Relaxed surfaces of Bi2Fe4O9 (Pbam)

Miller indices refer to the conventional cell with roughly a = 7.9 Å, b = 8.4 Å, c = 6.0 Å. A slab's termination, or an adsorbate's site, needn't be the most stable one. Unless it was free, the lattice is the bulk crystal's, which may come from another functional.

A (001) slab with NH3 added as an adsorbate (Bi16Fe32H3NO72), relaxed in r2SCAN+U with the first 48 atoms held:
124
Lattice="8.4619 0 0 0 16.0725 0 0 0 25.0784" pbc="T T F"
O 7.327 0.622 5.91
O 3.098 3.395 5.912
O 7.325 8.66 5.912
O 3.096 11.431 5.911
O 5.134 5.57 6.116
O 0.894 6.482 6.117
O 5.126 13.612 6.117
O 0.897 14.515 6.116
Fe 1.532 4.78 6.165
Fe 5.766 7.274 6.166
Fe 1.537 12.814 6.164
Fe 5.768 15.313 6.164
O 4.398 0.451 6.297
O 0.165 3.567 6.291
O 4.395 8.484 6.301
O 0.166 11.603 6.295
Fe 3.07 1.63 6.353
Fe 7.301 2.386 6.356
Fe 3.071 9.666 6.355
Fe 7.3 10.424 6.353
Fe 4.375 4.307 7.243
Fe 0.144 7.748 7.247
Fe 4.377 12.345 7.246
Fe 0.147 15.782 7.245
O 1.636 1.083 7.411
O 5.867 2.933 7.411
O 1.636 9.121 7.411
O 5.867 10.97 7.41
O 2.543 5.01 7.729
O 6.775 7.047 7.733
O 2.545 13.045 7.731
O 6.777 15.08 7.731
O 7.876 1.216 9.049
Bi 5.718 1.436 9.049
Bi 1.487 2.582 9.049
O 3.645 2.802 9.049
O 4.816 5.217 9.049
Bi 6.979 5.468 9.049
Bi 2.748 6.587 9.049
O 0.585 6.837 9.049
O 7.876 9.252 9.049
Bi 5.718 9.473 9.049
Bi 1.487 10.618 9.049
O 3.645 10.838 9.049
O 4.816 13.254 9.049
Bi 6.979 13.504 9.049
Bi 2.748 14.623 9.049
O 0.585 14.873 9.049
Fe 0 0.015 10.55
O 1.76 1.028 10.478
O 5.992 2.989 10.479
Fe 4.229 4 10.548
O 2.48 5.086 10.511
O 6.715 6.964 10.516
O 1.758 9.067 10.483
O 5.991 11.025 10.48
Fe 4.229 12.036 10.55
O 2.479 13.121 10.508
O 6.715 15.002 10.512
Fe 8.459 8.057 10.555
O 7.663 1.077 12.014
O 3.431 2.935 12.011
O 5.024 5.09 12.011
O 0.796 6.969 12.021
O 7.654 9.116 12.022
O 3.436 10.969 12.016
O 5.007 13.139 12.004
O 0.795 14.996 12.016
O 4.241 0.013 12.07
Fe 2.836 1.177 12.068
Fe 7.067 2.833 12.069
O 0.003 4.012 12.078
Fe 1.389 5.208 12.089
Fe 5.629 6.846 12.098
O 4.229 8.028 12.08
Fe 2.837 9.214 12.072
Fe 7.063 10.882 12.081
O 0.014 12.045 12.077
Fe 1.401 13.237 12.095
Fe 5.623 14.886 12.09
Fe 4.24 4.005 13.419
Fe 8.458 8.048 13.434
Fe 4.258 12.04 13.424
Fe 0.001 16.068 13.426
O 1.699 1.072 13.612
O 5.926 2.931 13.609
O 2.53 5.077 13.631
O 6.773 6.943 13.644
O 1.7 9.116 13.62
O 5.943 11.021 13.613
O 2.528 13.117 13.648
O 6.757 14.99 13.638
O 7.811 1.237 15.013
O 3.58 2.801 15.032
O 4.914 5.258 14.974
O 0.68 6.79 14.992
O 3.593 10.801 15.029
O 4.883 13.299 14.997
O 0.651 14.836 15.003
Bi 2.865 6.579 15.105
O 7.836 9.248 15.051
Bi 5.642 1.509 15.186
Bi 1.407 2.505 15.167
Bi 7.092 5.479 15.159
Bi 5.606 9.513 15.21
Bi 1.413 10.535 15.194
Bi 7.059 13.532 15.168
Bi 2.828 14.574 15.17
Fe 4.251 4.061 16.357
Fe 0.03 7.994 16.372
Fe 4.249 12.073 16.36
Fe 8.461 16.059 16.367
O 1.519 1.024 16.647
O 5.771 3.024 16.638
O 5.784 11.066 16.634
O 2.81 5.185 16.681
O 7.006 6.922 16.689
O 1.554 9.026 16.681
O 2.732 13.096 16.666
O 6.955 15.017 16.659
N 4.423 8.473 17.502
H 3.407 8.561 17.568
H 4.708 7.537 17.772
H 4.837 9.113 18.169

A (001) slab with NH3 added as an adsorbate (Bi16Fe32H3NO72), relaxed in r2SCAN+U with the first 48 atoms held:
124
Lattice="8.4619 0 0 0 16.0725 0 0 0 25.0784" pbc="T T F"
O 7.327 0.622 5.91
O 3.098 3.395 5.912
O 7.325 8.66 5.912
O 3.096 11.431 5.911
O 5.134 5.57 6.116
O 0.894 6.482 6.117
O 5.126 13.612 6.117
O 0.897 14.515 6.116
Fe 1.532 4.78 6.165
Fe 5.766 7.274 6.166
Fe 1.537 12.814 6.164
Fe 5.768 15.313 6.164
O 4.398 0.451 6.297
O 0.165 3.567 6.291
O 4.395 8.484 6.301
O 0.166 11.603 6.295
Fe 3.07 1.63 6.353
Fe 7.301 2.386 6.356
Fe 3.071 9.666 6.355
Fe 7.3 10.424 6.353
Fe 4.375 4.307 7.243
Fe 0.144 7.748 7.247
Fe 4.377 12.345 7.246
Fe 0.147 15.782 7.245
O 1.636 1.083 7.411
O 5.867 2.933 7.411
O 1.636 9.121 7.411
O 5.867 10.97 7.41
O 2.543 5.01 7.729
O 6.775 7.047 7.733
O 2.545 13.045 7.731
O 6.777 15.08 7.731
O 7.876 1.216 9.049
Bi 5.718 1.436 9.049
Bi 1.487 2.582 9.049
O 3.645 2.802 9.049
O 4.816 5.217 9.049
Bi 6.979 5.468 9.049
Bi 2.748 6.587 9.049
O 0.585 6.837 9.049
O 7.876 9.252 9.049
Bi 5.718 9.473 9.049
Bi 1.487 10.618 9.049
O 3.645 10.838 9.049
O 4.816 13.254 9.049
Bi 6.979 13.504 9.049
Bi 2.748 14.623 9.049
O 0.585 14.873 9.049
O 1.751 1.032 10.483
O 5.989 2.988 10.485
O 2.482 5.088 10.511
O 6.718 6.96 10.515
Fe 0.002 8.052 10.547
O 1.764 9.062 10.479
O 5.991 11.032 10.473
O 2.481 13.123 10.507
O 6.708 15 10.511
Fe 8.453 0.019 10.554
Fe 4.23 4 10.551
Fe 4.228 12.039 10.561
O 7.641 1.064 12.02
O 3.416 2.952 12.02
O 5.016 5.096 12.019
O 0.792 6.95 12.012
O 7.653 9.103 12.01
O 3.433 10.982 12.027
O 5.001 13.146 12.023
O 0.773 14.988 12.011
O 4.235 0.027 12.058
Fe 2.827 1.188 12.073
Fe 7.069 2.83 12.076
O 0.019 3.993 12.081
Fe 1.399 5.195 12.094
Fe 5.638 6.843 12.097
O 4.262 8.05 12.07
Fe 2.857 9.219 12.06
Fe 7.075 10.87 12.052
O 0.034 12.015 12.062
Fe 1.394 13.241 12.085
Fe 5.616 14.898 12.091
Fe 4.241 4.011 13.431
Fe 0.022 8.036 13.416
Fe 8.452 16.05 13.437
Fe 4.239 12.072 13.455
O 1.676 1.076 13.6
O 5.925 2.945 13.613
O 6.78 6.94 13.646
O 1.711 9.104 13.593
O 5.931 11.009 13.578
O 2.514 13.126 13.637
O 2.53 5.113 13.652
O 6.721 14.988 13.659
O 7.824 9.299 14.938
O 7.794 1.242 15.001
O 3.566 2.783 14.995
O 4.891 5.252 15.032
Bi 1.378 10.645 15.049
O 3.556 10.796 15.006
O 0.631 14.851 15.002
O 0.667 6.85 15.062
Bi 5.649 9.54 15.106
O 4.833 13.251 15.084
Bi 5.627 1.479 15.157
Bi 1.384 2.518 15.153
Bi 7.058 5.567 15.237
Bi 2.843 6.532 15.192
Bi 6.982 13.542 15.219
Bi 2.823 14.561 15.19
Fe 4.223 3.992 16.369
Fe -0.001 8.137 16.355
Fe 8.449 16.071 16.36
Fe 4.134 11.924 16.489
O 1.493 1.054 16.65
O 5.81 11.006 16.567
O 2.615 13.077 16.616
O 5.725 2.946 16.66
O 2.726 5.053 16.678
O 6.936 7.116 16.664
O 1.448 9.269 16.682
O 6.922 15.06 16.679
H 2.668 10.165 17.854
N 3.341 10.862 18.208
H 4.054 10.386 18.747
H 2.832 11.492 18.817
